Relaxed point defects in Lu2Hf2O7 (C2/m)

Each is one defect in a periodic cell, named by the atoms that it adds and removes. Nearby atoms may have rearranged, and its site needn't be the most stable one. Unless it was free, the lattice is the bulk crystal's, which may come from another functional.

One interstitial Fe atom (FeHf12Lu12O42, charge -1, atomic moments summing to 2.9 μB), loosely relaxed in r2SCAN:
67
Lattice="-0.9714 9.2981 5.4227 -0.9714 -9.2981 5.4227 10.2072 4.649 0.0171" pbc="T T T"
O 1.363 1.561 0.991
O 4.768 3.039 1.012
O 3.545 -0.006 1.431
O 6.907 4.707 1.481
Hf 1.352 -0.037 2.123
Hf 4.772 4.652 2.126
O 6.32 0.063 2.719
O 2.925 4.666 2.717
O -0.446 0.033 2.794
Hf 1.105 -4.678 3.194
Hf 4.468 0.083 3.243
Hf 7.884 4.705 3.24
Hf 1.072 4.681 3.252
O 2.289 0.045 3.93
O 9.13 -0.004 3.932
O 5.702 4.668 3.942
O 9.114 9.299 3.951
O 7.781 -2.875 4.174
O 1.035 -6.313 4.278
O 1.095 -3.053 4.285
O 4.4 1.753 4.258
O 7.885 3.062 4.318
O 1.019 6.341 4.283
O 7.836 6.326 4.323
O 4.464 -1.492 4.397
O 1.087 3.086 4.398
O 4.432 7.653 4.385
Lu 2.428 -7.547 5.369
Lu 5.833 -2.811 5.43
Lu 2.427 -1.755 5.376
Lu 9.213 -1.805 5.362
Lu 9.243 1.724 5.357
Lu 2.421 1.753 5.433
Lu 5.879 2.905 5.361
Lu 5.827 6.385 5.448
Lu 9.235 7.551 5.419
Lu 9.193 11.149 5.404
Lu 5.887 12.232 5.379
Lu 2.431 7.477 5.458
O 7.174 1.406 6.245
O 0.409 -1.673 6.445
O 7.166 10.813 6.369
O 3.775 -3.005 6.484
O 0.353 1.572 6.477
O 3.774 6.163 6.498
O 7.222 7.654 6.495
O 7.303 -1.735 6.584
O 3.917 2.802 6.637
O 0.47 7.544 6.608
O -0.839 4.658 6.843
O 5.971 4.676 6.836
O -0.823 -4.661 6.86
O 2.517 -0.034 6.853
Hf 0.321 -0.066 7.557
Hf 7.227 -0.05 7.567
Hf 3.874 4.542 7.637
Hf 7.19 9.272 7.562
O 5.288 -0.125 7.989
Fe 5.386 2.025 8.092
O 8.68 4.449 8.085
O 1.972 4.473 8.057
Hf 3.43 -0.069 8.658
Hf 6.871 4.575 8.796
O 1.291 -0.049 9.353
O 4.647 4.832 9.471
O 3.459 1.593 9.693
O 7.149 3.678 10.528

One interstitial Fe atom (FeHf12Lu12O42, charge +1, atomic moments summing to 2.9 μB), loosely relaxed in r2SCAN:
67
Lattice="-0.9714 9.2981 5.4227 -0.9714 -9.2981 5.4227 10.2072 4.649 0.0171" pbc="T T T"
O 4.791 3.039 1.033
O 1.398 1.651 1.077
O 6.955 4.65 1.438
O 3.549 0.011 1.453
Hf 4.772 4.666 2.123
Hf 1.377 0.015 2.151
O 2.919 4.661 2.65
O -0.465 0.018 2.699
O 6.336 0.083 2.751
Hf 1.066 -4.664 3.238
Hf 7.898 4.668 3.236
Hf 4.48 0.047 3.253
Hf 1.093 4.656 3.254
O 5.721 4.68 3.921
O 2.3 0.021 3.967
O 9.107 -0.004 3.971
O 9.144 9.281 3.986
O 1.039 -6.306 4.296
O 1.038 -3.037 4.332
O 7.866 -3.032 4.325
O 4.463 -1.591 4.326
O 4.412 1.718 4.296
O 1.063 6.275 4.337
O 7.869 6.292 4.323
O 4.415 7.566 4.322
O 1.096 3.047 4.367
O 7.883 3.028 4.353
Lu 5.89 2.937 5.286
Lu 2.428 -7.524 5.409
Lu -0.939 -2.896 5.401
Lu 5.837 -2.873 5.403
Lu 2.44 -1.773 5.393
Lu 9.24 -1.784 5.406
Lu 2.426 1.74 5.416
Lu -0.959 2.881 5.422
Lu -0.965 6.423 5.41
Lu 5.858 6.425 5.418
Lu 2.426 7.517 5.444
Lu 5.837 12.173 5.414
O 3.836 -2.996 6.483
O 7.222 -1.669 6.523
O 0.416 -1.648 6.486
O 0.423 1.603 6.486
O 3.834 6.315 6.541
O 0.412 7.679 6.498
O 7.217 7.685 6.505
O 7.23 10.947 6.506
O 7.026 1.613 6.612
O 3.882 2.925 6.654
O 5.959 4.657 6.839
O -0.876 -4.628 6.876
O 2.565 -0.052 6.874
O -0.838 4.653 6.867
Hf 7.247 -0.071 7.622
Hf 0.383 -0.023 7.568
Hf 3.796 4.702 7.613
Hf 7.2 9.314 7.585
Fe 5 1.777 7.651
O 1.939 4.632 8.078
O 8.741 4.625 8.101
O 5.41 -0.02 8.365
Hf 3.428 -0.089 8.705
Hf 6.904 4.644 8.653
O 1.336 -0.021 9.378
O 4.72 4.685 9.384
O 3.48 1.604 9.723
O 6.877 3.007 9.73

One interstitial Fe atom (FeHf12Lu12O42, charge +3, atomic moments summing to 2.9 μB), loosely relaxed in r2SCAN:
67
Lattice="-0.9714 9.2981 5.4227 -0.9714 -9.2981 5.4227 10.2072 4.649 0.0171" pbc="T T T"
Lu 6.787 2.946 0.132
O 4.767 3.007 0.983
O 1.308 1.674 1.15
O 3.478 0.009 1.492
O 6.929 4.666 1.505
Hf 4.731 4.647 2.128
Hf 1.316 0 2.203
O 2.848 4.587 2.52
O 6.29 0.202 2.689
O -0.501 -0.06 2.823
Hf 1.061 -4.7 3.194
Hf 1.071 4.646 3.249
Hf 4.451 0.077 3.273
Hf 7.853 4.641 3.319
O 9.101 0.015 3.936
O 5.647 4.665 3.949
O 2.274 0.043 4.008
O 9.103 9.235 3.965
O 0.968 -6.317 4.301
O 1.109 -3.051 4.272
O 7.86 -3.091 4.346
O 4.473 -1.565 4.337
O 4.352 1.734 4.349
O 1.061 6.262 4.325
O 1.101 3.086 4.439
O 7.814 6.284 4.363
O 4.382 7.594 4.363
O 7.833 2.998 4.466
Lu -0.812 -2.859 5.316
Lu 5.82 2.941 5.321
Lu 5.811 -2.871 5.416
Lu 2.457 -1.766 5.402
Lu 9.193 -1.771 5.375
Lu 9.224 11.047 5.391
Lu 2.251 -7.499 5.52
Lu 2.406 1.741 5.479
Lu 5.821 6.433 5.456
Lu 2.388 7.51 5.491
Lu 9.225 7.513 5.458
O 3.828 -3.005 6.509
O 7.222 -1.677 6.504
O 0.454 -1.629 6.489
O 0.35 1.553 6.527
O 3.76 6.223 6.536
O 0.333 7.715 6.456
O 7.185 7.722 6.521
O 7.286 11.04 6.524
O -0.962 -4.521 6.843
O -0.847 4.683 6.824
O 2.563 -0.051 6.913
O 6.751 1.726 6.893
O 4.085 2.758 6.856
O 5.972 4.683 6.876
Hf 7.269 -0.1 7.598
Hf 0.371 -0.041 7.627
Hf 7.17 9.371 7.574
Hf 3.78 4.63 7.651
O 1.918 4.409 8.008
Fe 5.311 1.891 8.146
O 5.343 -0.03 8.181
O -1.424 -0.223 8.332
Hf 6.899 4.617 8.648
Hf 3.403 -0.111 8.71
O 1.414 0.116 9.434
O 3.893 1.719 9.43
O 6.58 2.755 9.443
O 4.707 4.68 9.42

One interstitial S atom (Hf12Lu12O42S, charge -2), relaxed in r2SCAN:
67
Lattice="-0.9714 9.2981 5.4227 -0.9714 -9.2981 5.4227 10.2072 4.649 0.0171" pbc="T T T"
O 1.35 1.556 0.993
O 4.796 2.998 1.077
O 3.529 0.003 1.454
O 6.896 4.661 1.538
Hf 1.33 -0.043 2.135
Hf 4.762 4.615 2.185
O 6.305 0.062 2.626
O 2.902 4.636 2.729
O -0.455 -0.054 2.865
Hf 1.099 -4.617 3.204
Hf 1.03 4.688 3.234
Hf 4.485 0.06 3.272
Hf 7.869 4.689 3.325
O 2.307 0.026 3.931
O 9.156 0.025 3.9
O 9.112 9.249 3.914
O 5.684 4.648 4.003
O 7.744 -2.725 4.162
O 0.996 6.367 4.248
O 1.091 -6.243 4.313
O 1.057 -2.987 4.297
O 4.456 1.69 4.348
O 1.065 3.056 4.33
O 7.834 6.33 4.342
O 4.493 -1.523 4.424
O 4.411 7.676 4.365
O 7.876 3.178 4.573
Lu 9.149 11.21 5.311
Lu 2.451 -7.548 5.387
Lu 2.436 -1.751 5.415
Lu 9.23 -1.757 5.395
Lu 9.237 1.722 5.374
Lu 2.428 1.799 5.402
Lu -0.964 2.931 5.382
Lu 5.818 6.402 5.435
Lu 2.403 7.536 5.418
Lu 5.879 12.24 5.394
Lu 5.852 -2.83 5.517
Lu 5.88 2.808 5.624
O 7.137 1.053 5.907
O 7.203 10.875 6.404
O 3.75 -3.088 6.464
O 0.401 -1.641 6.5
O 0.406 1.637 6.474
O 3.753 3.086 6.484
O 3.767 6.292 6.508
O 7.224 7.689 6.463
O 0.444 7.576 6.561
O 7.411 -1.863 6.676
O -0.809 -4.634 6.838
O -0.813 4.682 6.823
O 2.548 0.015 6.868
O 5.957 4.779 6.932
Hf 7.114 -0.083 7.526
Hf 7.197 9.288 7.549
Hf 0.377 0.004 7.563
Hf 3.859 4.681 7.613
O 5.247 -0.589 7.848
O -1.454 0.08 8.163
O 2 4.694 8.185
S 6.259 2.222 8.45
Hf 3.552 -0.043 8.645
Hf 6.927 4.737 8.845
O 1.329 -0.007 9.352
O 4.715 4.763 9.473
O 3.496 1.56 9.784
O 7.175 3.834 10.59

One interstitial S atom (Hf12Lu12O42S, charge +2), loosely relaxed in r2SCAN:
67
Lattice="-0.9714 9.2981 5.4227 -0.9714 -9.2981 5.4227 10.2072 4.649 0.0171" pbc="T T T"
Lu 6.654 2.879 0.133
O 1.327 1.62 1.069
O 4.747 3.009 1.103
O 3.512 0.009 1.457
O 6.919 4.616 1.535
Hf 1.347 0.01 2.185
Hf 4.723 4.672 2.168
O 2.838 4.627 2.543
O 6.318 0.211 2.587
O -0.479 -0.142 2.831
Hf 4.497 0.027 3.241
Hf 1.044 4.608 3.209
Hf 1.103 -4.643 3.271
Hf 7.871 4.613 3.332
O 9.113 0.067 3.936
O 2.34 0.016 3.955
O 5.642 4.68 3.984
O 9.09 9.186 4.008
O 7.804 -2.8 4.228
O 1.062 -2.982 4.328
O 4.547 -1.586 4.349
O 1.034 2.966 4.255
O 4.37 7.607 4.293
O 1.037 -6.263 4.352
O 4.474 1.643 4.362
O 1.09 6.168 4.382
O 7.84 6.275 4.352
O 7.782 3.005 4.519
Lu 2.392 -7.556 5.424
Lu -0.962 -6.367 5.392
Lu -0.845 -2.837 5.362
Lu 2.48 -1.732 5.408
Lu 2.44 1.799 5.402
Lu 5.72 3.007 5.392
Lu 5.819 6.501 5.404
Lu 2.429 7.53 5.439
Lu 5.843 -2.889 5.478
Lu -0.958 2.829 5.453
Lu -0.84 6.328 5.47
O 7.297 10.99 6.361
O 3.823 -3.039 6.47
O 0.443 -1.599 6.512
O 0.498 1.708 6.535
O 3.76 3.171 6.457
O 0.406 7.69 6.492
O 7.216 7.731 6.506
O 3.812 6.36 6.597
O 7.349 -1.864 6.65
O -1.009 -4.547 6.845
O 5.964 4.807 6.843
O 2.556 0.029 6.86
O -0.779 4.646 6.875
O 6.979 1.779 6.979
Hf 7.205 9.38 7.547
Hf 0.424 0.052 7.563
Hf 7.167 -0.251 7.7
Hf 3.813 4.718 7.651
O 5.241 -0.369 7.871
O 8.75 4.871 8.027
O 2.019 4.698 8.323
S 6.218 2.131 8.414
Hf 6.928 4.91 8.57
Hf 3.475 -0.063 8.654
O 1.318 0.007 9.375
O 7.248 2.974 9.373
O 4.878 4.599 9.461
O 3.539 1.558 9.764

One interstitial S atom (Hf12Lu12O42S, charge +4), loosely relaxed in r2SCAN:
67
Lattice="-0.9714 9.2981 5.4227 -0.9714 -9.2981 5.4227 10.2072 4.649 0.0171" pbc="T T T"
O 4.764 3.189 0.913
O 1.352 1.666 1.146
O 6.991 4.685 1.228
O 3.479 0.037 1.497
O 8.011 2.131 1.69
Hf 4.802 4.705 2.14
Hf 1.296 0.045 2.22
Hf 8.1 0.132 2.228
Hf 7.873 3.873 2.745
O 6.303 -0.023 2.824
O 9.594 4.674 2.8
O 3.037 4.63 2.9
Hf 1.044 -4.658 3.266
Hf 4.412 -0.036 3.278
Hf 1.146 4.633 3.293
O 6.037 4.345 3.753
O 2.231 -0.006 4.019
O 9.066 0.029 3.983
O 9.123 9.309 3.964
O 8.006 -3.129 4.181
O 1.008 -6.307 4.306
O 4.369 -1.729 4.253
O 4.386 7.555 4.269
O 4.395 1.586 4.379
O 1.019 3.037 4.404
O 1.052 6.287 4.363
O 1.081 -3.108 4.452
O 8.186 3.44 4.938
O 8.058 5.844 5.076
Lu 5.843 -2.831 5.351
Lu 2.462 -1.794 5.441
Lu 9.241 -1.822 5.407
Lu 2.411 1.793 5.434
Lu -0.855 6.466 5.358
Lu 2.39 -7.514 5.463
Lu 5.718 2.83 5.477
Lu -0.9 3.098 5.534
Lu 5.765 6.506 5.508
Lu 2.401 7.573 5.469
Lu -0.801 -3.055 5.605
S 8.871 4.685 5.592
O 7.108 7.989 6.284
O 7.233 -1.616 6.407
O 7.224 1.564 6.409
O 3.795 3.048 6.512
O 0.363 7.748 6.517
O 3.919 -2.902 6.587
O 3.85 6.402 6.566
O 0.504 -1.732 6.696
O 0.412 1.789 6.706
O 5.879 4.671 6.8
O -0.776 -4.737 6.925
O 2.507 0.031 6.928
O -0.944 4.831 6.891
O 8.54 4.562 7.151
Hf 3.721 4.713 7.542
Hf 0.563 0.03 7.59
Hf 7.225 -0.029 7.555
O 1.871 4.693 8.018
O 5.392 -0.059 8.164
Hf 6.801 4.567 8.59
Hf 3.56 -0.085 8.691
O 4.796 4.617 9.276
O 1.212 -0.001 9.433
O 6.905 2.975 9.733
O 3.476 1.466 9.86
Lu 4.781 2.893 10.711

One interstitial S atom (Hf12Lu12O42S, charge +6), loosely relaxed in r2SCAN:
67
Lattice="-0.9714 9.2981 5.4227 -0.9714 -9.2981 5.4227 10.2072 4.649 0.0171" pbc="T T T"
Lu 6.65 2.876 0.202
O 1.343 1.678 1.117
O 4.758 3.044 1.201
O 3.545 0.039 1.536
O 6.964 4.663 1.47
Hf 4.734 4.767 2.145
Hf 1.378 0.034 2.189
O 2.847 4.731 2.494
O 6.378 0.478 2.842
O -0.417 -0.022 2.893
Hf 1.104 4.662 3.244
Hf 7.927 4.765 3.242
Hf 4.505 0.175 3.323
O 9.228 0.039 3.868
O 5.678 4.754 3.934
O 2.308 0.05 4.009
O 9.097 9.241 3.956
O 1.283 -3.087 4.207
O 7.879 -2.856 4.177
O 7.762 6.457 4.235
O 1.077 -6.308 4.287
O 4.571 -1.484 4.346
O 4.419 7.667 4.348
O 1.04 3.081 4.397
O 7.901 3.08 4.404
O 1.112 6.206 4.406
O 4.295 1.773 4.554
Lu -0.69 -2.829 5.147
Lu 5.906 3.014 5.089
Lu -0.887 -6.4 5.312
Lu 5.859 -2.855 5.408
Lu 2.518 -1.738 5.409
Lu 2.229 1.66 5.425
Lu 5.826 6.508 5.409
Lu 2.384 -7.488 5.531
Lu -0.836 6.335 5.48
Lu 2.408 7.537 5.537
Lu 9.2 7.496 5.465
O 7.305 10.967 6.315
O 3.926 -2.924 6.481
O 0.494 -1.708 6.481
O 0.197 1.413 6.48
O 0.402 7.696 6.519
O 7.18 7.65 6.639
O 7.339 -1.908 6.658
O 3.846 6.379 6.68
O -1.037 -4.499 6.807
O 6.705 1.675 6.842
O 5.876 4.622 6.777
O -0.81 4.651 6.815
O 2.511 0.012 6.949
O 4.447 2.506 7.332
Hf 7.395 -0.294 7.614
Hf 0.261 -0.157 7.623
Hf 7.188 9.389 7.566
O 2.008 4.197 7.74
Hf 3.829 4.751 7.667
S 5.641 1.875 7.906
O 5.37 0.443 8.294
O 8.646 4.207 8.385
Hf 6.87 4.874 8.522
Hf 0.223 4.554 8.561
Hf 3.205 0.011 8.813
O 6.26 2.616 9.015
O 1.264 -0.019 9.43
O 4.82 4.702 9.405
O 3.419 1.638 9.849

One interstitial S atom (Hf12Lu12O42S, charge -1, atomic moments summing to 0.8 μB), relaxed in r2SCAN:
67
Lattice="-0.9714 9.2981 5.4227 -0.9714 -9.2981 5.4227 10.2072 4.649 0.0171" pbc="T T T"
O 1.343 1.549 1.004
O 4.769 3.005 1.061
O 3.517 -0.015 1.452
O 6.889 4.657 1.498
Hf 1.338 -0.045 2.146
Hf 4.743 4.624 2.166
O 6.292 0.031 2.663
O 2.89 4.639 2.707
O -0.477 -0.026 2.786
Hf 1.075 -4.641 3.225
Hf 1.036 4.649 3.249
Hf 4.461 0.041 3.261
Hf 7.863 4.679 3.279
O 2.289 0.013 3.948
O 9.123 0.008 3.932
O 5.674 4.64 3.979
O 9.122 9.199 3.95
O 7.74 -2.748 4.186
O 1.06 -6.262 4.327
O 1.042 -3.014 4.315
O 4.427 1.702 4.293
O 1.075 3.025 4.341
O 0.995 6.31 4.29
O 7.826 6.3 4.346
O 4.389 7.642 4.348
O 4.457 -1.543 4.412
O 7.863 3.109 4.443
Lu 2.423 -7.558 5.394
Lu 2.409 -1.76 5.419
Lu 9.227 -1.764 5.413
Lu 9.212 1.727 5.386
Lu 2.432 1.774 5.418
Lu 5.811 6.412 5.415
Lu 2.396 7.512 5.423
Lu 9.235 7.532 5.422
Lu 9.189 11.101 5.389
Lu 5.832 12.213 5.418
Lu 5.817 -2.847 5.475
Lu 5.843 2.856 5.481
O 7.107 1.207 6.085
O 3.756 -3.057 6.483
O 0.359 -1.638 6.497
O 0.423 1.635 6.491
O 3.817 3.005 6.525
O 3.767 6.263 6.505
O 7.208 7.669 6.482
O 7.186 10.885 6.458
O 7.34 -1.838 6.649
O 0.425 7.573 6.568
O -0.84 4.655 6.845
O -0.84 -4.657 6.856
O 2.529 -0.011 6.873
O 5.951 4.736 6.883
Hf 7.155 -0.105 7.564
Hf 0.366 0.001 7.566
Hf 3.818 4.646 7.601
Hf 7.177 9.278 7.571
O 5.267 -0.394 7.952
O 1.961 4.632 8.136
O 8.729 4.798 8.137
Hf 3.496 -0.05 8.663
S 6.4 2.262 8.671
Hf 6.897 4.802 8.728
O 1.298 -0.023 9.366
O 4.701 4.743 9.431
O 3.472 1.563 9.77
O 7.117 3.705 10.438

One interstitial S atom (Hf12Lu12O42S, charge +1, atomic moments summing to 0.7 μB), loosely relaxed in r2SCAN:
67
Lattice="-0.9714 9.2981 5.4227 -0.9714 -9.2981 5.4227 10.2072 4.649 0.0171" pbc="T T T"
O 1.339 1.58 1.037
O 4.792 2.997 1.085
O 3.513 0.01 1.456
O 6.931 4.629 1.472
Hf 1.352 -0.017 2.173
Hf 4.751 4.649 2.152
O 6.303 0.109 2.627
O 2.893 4.615 2.639
O -0.49 -0.06 2.744
Hf 4.475 0.039 3.25
Hf 1.074 -4.621 3.28
Hf 1.073 4.611 3.25
Hf 7.869 4.664 3.282
O 2.309 0.016 3.964
O 9.092 0.05 3.959
O 5.678 4.682 3.953
O 9.142 9.176 4.017
O 7.774 -2.736 4.193
O 1.014 -2.981 4.345
O 4.453 1.678 4.328
O 1.074 2.985 4.328
O 1.045 6.243 4.337
O 7.84 6.315 4.319
O 4.355 7.659 4.31
O 1.04 -6.239 4.368
O 4.487 -1.573 4.36
O 7.831 3.073 4.446
Lu 2.407 -7.538 5.416
Lu -0.965 -6.386 5.413
Lu -0.965 -2.876 5.412
Lu 5.819 -2.87 5.44
Lu 2.434 -1.752 5.414
Lu 2.452 1.773 5.427
Lu -0.956 2.828 5.446
Lu 5.788 2.952 5.419
Lu 5.811 6.494 5.359
Lu 2.404 7.544 5.425
Lu -0.882 6.322 5.471
Lu 5.758 12.188 5.477
O 7.231 10.877 6.364
O 3.807 -3.041 6.467
O 0.402 -1.641 6.527
O 7.066 1.48 6.506
O 0.46 1.64 6.525
O 3.811 3.078 6.513
O 3.776 6.327 6.519
O 7.226 7.637 6.549
O 7.291 -1.822 6.618
O 0.416 7.617 6.554
O 5.935 4.828 6.799
O -0.89 -4.647 6.882
O 2.564 -0.007 6.875
O -0.813 4.627 6.888
Hf 0.394 0.005 7.58
Hf 3.784 4.704 7.597
Hf 7.187 9.301 7.571
Hf 7.198 -0.192 7.668
O 5.327 -0.266 8.135
O 8.726 4.757 8.089
O 1.972 4.699 8.236
S 6.686 2.357 8.446
Hf 6.882 4.957 8.552
Hf 3.486 -0.012 8.67
O 1.299 0.025 9.384
O 4.816 4.661 9.387
O 3.49 1.633 9.738
O 7.09 3.266 9.859

One interstitial S atom (Hf12Lu12O42S, charge +3, atomic moments summing to 0.8 μB), loosely relaxed in r2SCAN:
67
Lattice="-0.9714 9.2981 5.4227 -0.9714 -9.2981 5.4227 10.2072 4.649 0.0171" pbc="T T T"
Lu 6.645 2.868 0.177
O 1.319 1.621 1.072
O 4.731 3.018 1.13
O 3.51 0.004 1.454
O 6.914 4.609 1.534
Hf 1.349 0.005 2.186
Hf 4.716 4.696 2.168
O 2.821 4.691 2.493
O 6.322 0.218 2.57
O -0.478 -0.151 2.833
Hf 4.499 0.032 3.228
Hf 1.052 4.643 3.202
Hf 1.114 -4.638 3.255
Hf 7.877 4.644 3.322
O 9.124 0.071 3.922
O 2.338 0.02 3.96
O 5.638 4.699 3.983
O 9.08 9.211 3.993
O 7.77 -2.732 4.194
O 1.031 -6.255 4.344
O 1.081 -2.977 4.307
O 4.546 -1.58 4.343
O 4.453 1.66 4.329
O 1.057 3.023 4.285
O 7.832 6.342 4.293
O 4.415 7.639 4.315
O 1.082 6.199 4.366
O 7.793 3.037 4.534
Lu -0.824 -2.832 5.322
Lu 5.721 3.007 5.33
Lu 2.381 -7.54 5.435
Lu -0.948 -6.379 5.365
Lu 5.826 -2.919 5.437
Lu 2.486 -1.729 5.409
Lu 2.435 1.787 5.404
Lu -0.946 2.838 5.447
Lu 5.829 6.494 5.414
Lu 2.439 7.526 5.449
Lu -0.841 6.337 5.469
O 7.295 10.95 6.328
O 3.853 -3.004 6.486
O 0.439 -1.622 6.518
O 0.452 1.638 6.503
O 3.805 3.116 6.484
O 0.411 7.683 6.495
O 3.833 6.316 6.571
O 7.252 7.66 6.563
O 7.328 -1.958 6.666
O -1.057 -4.557 6.827
O 2.57 0.017 6.88
O -0.767 4.652 6.855
O 6.013 4.754 6.852
O 6.917 1.749 7.04
Hf 7.21 9.352 7.543
Hf 0.422 0.015 7.581
Hf 3.821 4.689 7.645
Hf 7.227 -0.354 7.683
O 5.313 -0.107 8.005
O -1.403 0.142 8.245
S 6.084 2.116 8.341
O 2.034 4.669 8.314
Hf 6.943 4.964 8.576
Hf 3.439 -0.022 8.696
O 7.1 2.888 9.277
O 1.35 0.003 9.386
O 4.918 4.566 9.444
O 3.508 1.611 9.769

One interstitial S atom (Hf12Lu12O42S, charge +5, atomic moments summing to 0.9 μB), loosely relaxed in r2SCAN:
67
Lattice="-0.9714 9.2981 5.4227 -0.9714 -9.2981 5.4227 10.2072 4.649 0.0171" pbc="T T T"
O 4.75 3.204 0.889
O 1.369 1.698 1.128
O 6.998 4.681 1.221
O 3.481 0.045 1.489
O 8.036 2.141 1.687
Hf 4.807 4.698 2.144
Hf 1.303 0.073 2.215
Hf 8.099 0.147 2.228
Hf 7.895 3.89 2.734
O 6.306 0.008 2.827
O 9.608 4.72 2.82
O 3.046 4.615 2.925
Hf 1.045 -4.667 3.254
Hf 4.417 -0.045 3.269
Hf 1.154 4.621 3.303
O 6.069 4.306 3.742
O 2.232 -0.011 4.015
O 9.081 0.018 3.981
O 9.117 9.324 3.956
O 0.988 -6.396 4.212
O 7.987 -3.125 4.193
O 4.367 -1.737 4.247
O 4.373 7.543 4.272
O 4.395 1.573 4.38
O 1.003 3.028 4.436
O 1.052 6.287 4.358
O 1.111 -3.158 4.488
O 8.253 3.477 4.963
O 8.065 5.858 5.103
Lu 5.84 -2.829 5.358
Lu 2.485 -1.801 5.437
Lu 9.222 -1.823 5.402
Lu 2.44 1.785 5.41
Lu -0.857 6.487 5.357
Lu 2.408 -7.528 5.462
Lu 5.719 2.826 5.465
Lu -0.947 3.15 5.503
Lu 5.746 6.523 5.525
Lu 2.395 7.558 5.487
Lu -0.802 -3.081 5.593
S 8.86 4.715 5.642
O 7.094 8.016 6.271
O 7.24 -1.61 6.41
O 7.239 1.57 6.38
O 3.794 3.053 6.488
O 0.353 7.769 6.523
O 3.919 -2.898 6.605
O 3.848 6.415 6.599
O 0.484 -1.721 6.682
O 0.36 1.785 6.726
O 5.881 4.67 6.796
O -0.768 -4.74 6.929
O 2.48 0.043 6.931
O -0.941 4.839 6.89
O 8.542 4.573 7.176
Hf 7.226 -0.013 7.545
Hf 3.718 4.705 7.54
Hf 0.566 -0.002 7.622
O 1.86 4.642 7.993
O 5.394 -0.06 8.149
Hf 6.772 4.57 8.605
Hf 3.567 -0.1 8.69
O 4.782 4.612 9.277
O 1.216 -0.024 9.443
O 6.897 2.974 9.729
O 3.475 1.448 9.858
Lu 4.775 2.886 10.71
